Relaxed crystal structures

Lu2O2Se (P63/mmc), relaxed in r2SCAN:
{"group": "P6_3/mmc", "cell": {"a": 3.739, "c": 13.391}, "sites": [["Lu", "4f", "1/3", "2/3", 0.1041], ["O", "4f", "1/3", "2/3", 0.9369], ["Se", "2b", 0, 0, 0.25]]}

Lu2O2Se (I4/mmm), relaxed in r2SCAN:
{"group": "I4/mmm", "cell": {"a": 3.744, "c": 11.823}, "sites": [["Lu", "4e", 0, 0, 0.3429], ["O", "4d", 0, 0.5, 0.25], ["Se", "2a", 0, 0, 0]]}

Y2O2Se (P-3m1), relaxed in r2SCANh:
{"group": "P-3m1", "cell": {"a": 3.827, "c": 6.797}, "sites": [["Y", "2d", "1/3", "2/3", 0.2914], ["O", "2d", "1/3", "2/3", 0.6253], ["Se", "1a", 0, 0, 0]]}

Y2O2Se (I4/mmm), relaxed in r2SCANh:
{"group": "I4/mmm", "cell": {"a": 3.816, "c": 12.065}, "sites": [["Y", "4e", 0, 0, 0.3427], ["O", "4d", 0, 0.5, 0.25], ["Se", "2a", 0, 0, 0]]}

UO2Cl2 (I4/mmm), relaxed in r2SCAN:
{"group": "I4/mmm", "cell": {"a": 4.11, "c": 15.136}, "sites": [["U", "2a", 0, 0, 0], ["O", "4c", 0, 0.5, 0], ["Cl", "4e", 0, 0, 0.1644]]}
